Relaxed structures from a DFT study of the etch step (*Si)2(*SiH)GeH + HCl(g) → (*Si)2GeHCl + *SiH2 (HCl breaking the Ge-Si dimer bond) on Si0.5Ge0.5(100)-(2×1), with one H on each dimer atom

They can include metastable forms and reference structures, such as a clean host or a free molecule. Learned potentials proposed many of the starting structures, and made any amorphous part.

A slab (ClGe28H25Si28), relaxed in r2SCAN+rVV10 with the first 32 atoms held:
82
Lattice="11.0667 0 0 0 11.0667 0 0 0 25" pbc="T T F"
H 3.598 0.842 6.015
H 9.121 0.841 6.005
H 4.704 1.916 6.021
H 10.257 1.954 6.036
H 0.807 3.582 6.037
H 6.372 3.599 6.016
H 1.93 4.685 6.029
H 7.483 4.721 6.046
H 9.133 6.326 6.044
H 3.584 6.371 6
H 4.724 7.489 6.036
H 10.237 7.505 6.044
H 0.831 9.102 6.049
H 6.342 9.119 6.042
H 1.928 10.234 6.016
H 7.467 10.225 6.018
Ge 2.767 0 6.959
Ge 8.3 0 6.959
Si 0 2.767 6.959
Ge 5.533 2.767 6.959
Ge 2.767 5.533 6.959
Si 8.3 5.533 6.959
Si 0 8.3 6.959
Si 5.533 8.3 6.959
Si 1.383 1.383 8.343
Ge 6.917 1.383 8.343
Si 4.15 4.15 8.343
Ge 9.683 4.15 8.343
Si 1.383 6.917 8.343
Si 6.917 6.917 8.343
Ge 4.15 9.683 8.343
Ge 9.683 9.683 8.343
Si 2.725 2.807 9.674
Si 0.05 5.513 9.703
Ge 5.532 5.534 9.72
Ge 2.753 8.278 9.741
Si 8.259 8.303 9.689
Si 5.551 11.047 9.715
Ge 11.064 0.045 9.76
Ge 8.333 2.739 9.786
Ge 4.118 1.384 10.983
Ge 9.667 6.902 10.988
Si 1.367 4.128 11.136
Si 6.933 4.162 11.056
Si 1.395 9.702 11.056
Si 9.715 1.397 11.23
Ge 4.162 6.92 11.22
Ge 6.908 9.667 11.17
Ge 5.536 2.774 12.362
Si 8.277 5.543 12.352
Ge 11.052 8.328 12.368
Si 2.769 11.057 12.352
Si 0.039 2.761 12.579
Ge 2.729 5.492 12.616
Si 5.536 8.306 12.638
Ge 8.343 11.058 12.64
Si 1.459 1.282 13.821
Ge 9.625 4.229 13.843
Si 6.987 6.836 13.838
Si 4.08 9.776 13.833
Ge 6.827 1.437 13.932
Ge 4.226 4.074 13.945
Ge 1.293 6.994 13.932
Si 9.784 9.611 13.923
Si 4.992 0.455 15.109
Ge 3.257 2.177 15.142
Si 6.063 5.077 15.111
Si 10.513 6.053 15.109
Ge 8.787 7.785 15.119
Ge 2.273 8.882 15.133
Si 0.514 10.594 15.085
Ge 7.772 3.324 15.16
H 5.344 0.04 16.499
H 5.719 5.492 16.503
H 10.847 5.636 16.512
H 8.356 8.135 16.549
H 0.172 11.026 16.47
H 2.83 2.521 16.578
H 8.188 2.985 16.601
H 2.697 8.536 16.566
H 10.953 7.111 17.761
Cl 0.022 8.223 18.394

A slab (ClGe28H25Si28), relaxed in r2SCAN+rVV10 with the first 32 atoms held:
82
Lattice="11.0667 0 0 0 11.0667 0 0 0 25" pbc="T T F"
H 3.598 0.842 6.015
H 9.121 0.841 6.005
H 4.704 1.916 6.021
H 10.257 1.954 6.036
H 0.807 3.582 6.037
H 6.372 3.599 6.016
H 1.93 4.685 6.029
H 7.483 4.721 6.046
H 9.133 6.326 6.044
H 3.584 6.371 6
H 4.724 7.489 6.036
H 10.237 7.505 6.044
H 0.831 9.102 6.049
H 6.342 9.119 6.042
H 1.928 10.234 6.016
H 7.467 10.225 6.018
Ge 2.767 0 6.959
Ge 8.3 0 6.959
Si 0 2.767 6.959
Ge 5.533 2.767 6.959
Ge 2.767 5.533 6.959
Si 8.3 5.533 6.959
Si 0 8.3 6.959
Si 5.533 8.3 6.959
Si 1.383 1.383 8.343
Ge 6.917 1.383 8.343
Si 4.15 4.15 8.343
Ge 9.683 4.15 8.343
Si 1.383 6.917 8.343
Si 6.917 6.917 8.343
Ge 4.15 9.683 8.343
Ge 9.683 9.683 8.343
Si 2.725 2.808 9.674
Si 0.051 5.513 9.703
Ge 5.532 5.534 9.72
Ge 2.753 8.278 9.741
Si 8.259 8.303 9.689
Si 5.551 11.047 9.714
Ge 11.064 0.045 9.76
Ge 8.333 2.739 9.786
Ge 4.118 1.384 10.983
Ge 9.668 6.902 10.988
Si 1.367 4.128 11.136
Si 6.933 4.162 11.056
Si 1.395 9.702 11.056
Si 9.715 1.397 11.229
Ge 4.161 6.92 11.22
Ge 6.908 9.667 11.17
Ge 5.536 2.775 12.363
Si 8.278 5.542 12.351
Ge 11.053 8.327 12.369
Si 2.769 11.058 12.352
Si 0.039 2.761 12.579
Ge 2.729 5.493 12.617
Si 5.537 8.306 12.637
Ge 8.343 11.058 12.639
Si 1.459 1.283 13.821
Ge 9.626 4.23 13.845
Si 6.987 6.836 13.836
Si 4.081 9.776 13.832
Ge 6.828 1.438 13.931
Ge 4.226 4.074 13.946
Ge 1.294 6.993 13.935
Si 9.785 9.611 13.923
Si 4.994 0.455 15.107
Ge 3.259 2.175 15.142
Si 6.064 5.078 15.11
Si 10.513 6.053 15.113
Ge 8.785 7.786 15.118
Ge 2.275 8.883 15.134
Si 0.515 10.595 15.085
Ge 7.773 3.324 15.16
H 5.345 0.039 16.497
H 5.724 5.493 16.503
H 10.844 5.637 16.517
H 8.348 8.137 16.547
H 0.173 11.031 16.469
H 2.834 2.513 16.58
H 8.188 2.985 16.601
H 2.701 8.539 16.567
H 10.914 7.125 17.782
Cl 11.057 8.267 18.356

A slab (ClGe28H25Si28), relaxed in r2SCAN+rVV10 with the first 32 atoms held:
82
Lattice="11.0667 0 0 0 11.0667 0 0 0 25" pbc="T T F"
H 3.598 0.842 6.015
H 9.121 0.841 6.005
H 4.704 1.916 6.021
H 10.257 1.954 6.036
H 0.807 3.582 6.037
H 6.372 3.599 6.016
H 1.93 4.685 6.029
H 7.483 4.721 6.046
H 9.133 6.326 6.044
H 3.584 6.371 6
H 4.724 7.489 6.036
H 10.237 7.505 6.044
H 0.831 9.102 6.049
H 6.342 9.119 6.042
H 1.928 10.234 6.016
H 7.467 10.225 6.018
Ge 2.767 0 6.959
Ge 8.3 0 6.959
Si 0 2.767 6.959
Ge 5.533 2.767 6.959
Ge 2.767 5.533 6.959
Si 8.3 5.533 6.959
Si 0 8.3 6.959
Si 5.533 8.3 6.959
Si 1.383 1.383 8.343
Ge 6.917 1.383 8.343
Si 4.15 4.15 8.343
Ge 9.683 4.15 8.343
Si 1.383 6.917 8.343
Si 6.917 6.917 8.343
Ge 4.15 9.683 8.343
Ge 9.683 9.683 8.343
Si 2.725 2.806 9.674
Si 0.054 5.509 9.706
Ge 5.554 5.526 9.721
Ge 2.732 8.287 9.74
Si 8.255 8.306 9.689
Si 5.549 11.047 9.715
Ge 0.005 0.025 9.759
Ge 8.324 2.762 9.785
Ge 4.116 1.383 10.985
Ge 9.663 6.899 10.983
Si 1.373 4.125 11.138
Si 6.959 4.19 11.106
Si 1.366 9.674 11.102
Si 9.717 1.402 11.178
Ge 4.16 6.919 11.169
Ge 6.904 9.668 11.173
Ge 5.538 2.78 12.363
Si 8.328 5.581 12.425
Ge 11.008 8.277 12.433
Si 2.762 11.051 12.357
Si 0.026 2.734 12.546
Ge 8.349 0.034 12.597
Ge 2.759 5.509 12.581
Si 5.499 8.294 12.605
Si 1.455 1.286 13.815
Si 6.931 6.847 13.848
Si 4.075 9.772 13.834
Ge 6.829 1.444 13.927
Ge 4.228 4.085 13.937
Ge 9.667 4.194 13.858
Ge 1.322 6.956 13.937
Si 9.775 9.678 13.913
Si 4.989 0.462 15.098
Ge 3.257 2.185 15.128
Si 6.061 5.067 15.134
Ge 8.078 8.517 15.138
Ge 2.268 8.87 15.132
Si 0.523 10.6 15.094
Ge 7.784 3.32 15.165
Si 0.098 5.406 15.257
H 7.006 9.578 15.461
H 1.084 4.415 15.778
H 10.471 6.026 16.41
H 5.324 0.068 16.496
H 5.709 5.475 16.524
H 0.177 11.017 16.483
H 2.835 2.521 16.565
H 8.182 2.971 16.607
H 2.673 8.539 16.576
Cl 8.651 7.872 17.144

A slab (ClGe28H25Si28), relaxed in r2SCAN+rVV10 with the first 32 atoms held:
82
Lattice="11.0667 0 0 0 11.0667 0 0 0 25" pbc="T T F"
H 3.598 0.842 6.015
H 9.121 0.841 6.005
H 4.704 1.916 6.021
H 10.257 1.954 6.036
H 0.807 3.582 6.037
H 6.372 3.599 6.016
H 1.93 4.685 6.029
H 7.483 4.721 6.046
H 9.133 6.326 6.044
H 3.584 6.371 6
H 4.724 7.489 6.036
H 10.237 7.505 6.044
H 0.831 9.102 6.049
H 6.342 9.119 6.042
H 1.928 10.234 6.016
H 7.467 10.225 6.018
Ge 2.767 0 6.959
Ge 8.3 0 6.959
Si 0 2.767 6.959
Ge 5.533 2.767 6.959
Ge 2.767 5.533 6.959
Si 8.3 5.533 6.959
Si 0 8.3 6.959
Si 5.533 8.3 6.959
Si 1.383 1.383 8.343
Ge 6.917 1.383 8.343
Si 4.15 4.15 8.343
Ge 9.683 4.15 8.343
Si 1.383 6.917 8.343
Si 6.917 6.917 8.343
Ge 4.15 9.683 8.343
Ge 9.683 9.683 8.343
Si 2.724 2.807 9.675
Si 0.05 5.512 9.703
Ge 5.534 5.534 9.721
Ge 2.755 8.278 9.741
Si 8.258 8.302 9.688
Si 5.55 11.046 9.714
Ge 11.064 0.047 9.76
Ge 8.333 2.741 9.786
Ge 4.118 1.383 10.984
Ge 9.663 6.898 10.987
Si 1.366 4.127 11.136
Si 6.934 4.163 11.06
Si 1.397 9.704 11.053
Si 9.715 1.4 11.23
Ge 4.164 6.92 11.221
Ge 6.906 9.665 11.17
Ge 5.536 2.774 12.361
Si 8.28 5.541 12.362
Ge 11.055 8.325 12.356
Si 2.769 11.057 12.355
Si 0.035 2.765 12.584
Ge 2.731 5.491 12.612
Si 5.537 8.306 12.643
Ge 8.337 11.063 12.634
Si 1.461 1.288 13.822
Si 6.983 6.831 13.848
Si 4.081 9.777 13.838
Ge 6.828 1.442 13.932
Ge 4.228 4.075 13.941
Ge 9.628 4.234 13.862
Ge 1.288 6.989 13.92
Si 9.788 9.617 13.903
Si 4.995 0.459 15.11
Ge 3.26 2.18 15.144
Si 6.059 5.072 15.122
Si 10.535 6.047 15.134
Ge 8.81 7.781 15.095
Ge 2.266 8.874 15.123
Si 0.514 10.592 15.073
Ge 7.773 3.32 15.172
H 5.347 0.045 16.499
H 5.692 5.49 16.505
H 10.881 5.669 16.533
H 8.385 8.179 16.531
H 0.163 11.002 16.465
H 2.832 2.525 16.579
H 8.181 2.959 16.606
H 2.664 8.53 16.567
H 8.315 6.771 17.794
Cl 8.244 5.716 18.53

A slab (ClGe28H25Si28), relaxed in r2SCAN+rVV10 with the first 32 atoms held:
82
Lattice="11.0667 0 0 0 11.0667 0 0 0 25" pbc="T T F"
H 3.598 0.842 6.015
H 9.121 0.841 6.005
H 4.704 1.916 6.021
H 10.257 1.954 6.036
H 0.807 3.582 6.037
H 6.372 3.599 6.016
H 1.93 4.685 6.029
H 7.483 4.721 6.046
H 9.133 6.326 6.044
H 3.584 6.371 6
H 4.724 7.489 6.036
H 10.237 7.505 6.044
H 0.831 9.102 6.049
H 6.342 9.119 6.042
H 1.928 10.234 6.016
H 7.467 10.225 6.018
Ge 2.767 0 6.959
Ge 8.3 0 6.959
Si 0 2.767 6.959
Ge 5.533 2.767 6.959
Ge 2.767 5.533 6.959
Si 8.3 5.533 6.959
Si 0 8.3 6.959
Si 5.533 8.3 6.959
Si 1.383 1.383 8.343
Ge 6.917 1.383 8.343
Si 4.15 4.15 8.343
Ge 9.683 4.15 8.343
Si 1.383 6.917 8.343
Si 6.917 6.917 8.343
Ge 4.15 9.683 8.343
Ge 9.683 9.683 8.343
Si 2.725 2.808 9.675
Si 0.051 5.513 9.704
Ge 5.532 5.534 9.72
Ge 2.753 8.278 9.741
Si 8.259 8.303 9.688
Si 5.55 11.047 9.714
Ge 11.065 0.045 9.76
Ge 8.333 2.74 9.786
Ge 4.118 1.384 10.983
Ge 9.667 6.902 10.988
Si 1.368 4.129 11.136
Si 6.932 4.162 11.056
Si 1.396 9.701 11.056
Si 9.716 1.398 11.229
Ge 4.161 6.919 11.221
Ge 6.907 9.666 11.17
Ge 5.536 2.775 12.363
Si 8.279 5.541 12.352
Ge 11.057 8.324 12.368
Si 2.77 11.057 12.353
Si 0.037 2.763 12.579
Ge 2.728 5.494 12.618
Si 5.534 8.308 12.639
Ge 8.341 11.059 12.637
Si 1.459 1.285 13.818
Ge 9.63 4.236 13.846
Si 6.98 6.831 13.835
Si 4.078 9.776 13.836
Ge 6.828 1.438 13.932
Ge 4.225 4.074 13.945
Ge 1.29 6.99 13.939
Si 9.788 9.615 13.917
Si 4.994 0.456 15.109
Ge 3.257 2.176 15.144
Si 6.064 5.072 15.112
Si 10.527 6.04 15.135
Ge 8.799 7.772 15.095
Ge 2.269 8.881 15.136
Si 0.515 10.598 15.082
Ge 7.778 3.323 15.158
H 5.349 0.04 16.498
H 5.723 5.49 16.504
H 10.845 5.634 16.533
H 8.349 8.142 16.529
H 0.166 11.035 16.464
H 2.83 2.519 16.579
H 8.188 2.983 16.6
H 2.691 8.543 16.573
H 9.84 8.305 17.735
Cl 10.95 8.388 18.382
